Relaxed crystal structures

InAlAs2 (P-4m2), relaxed in r2SCAN+rVV10:
{"group": "P-4m2", "cell": {"a": 4.144, "c": 5.875}, "sites": [["In", "1a", 0, 0, 0], ["Al", "1c", 0.5, 0.5, 0.5], ["As", "2g", 0, 0.5, 0.2714]]}
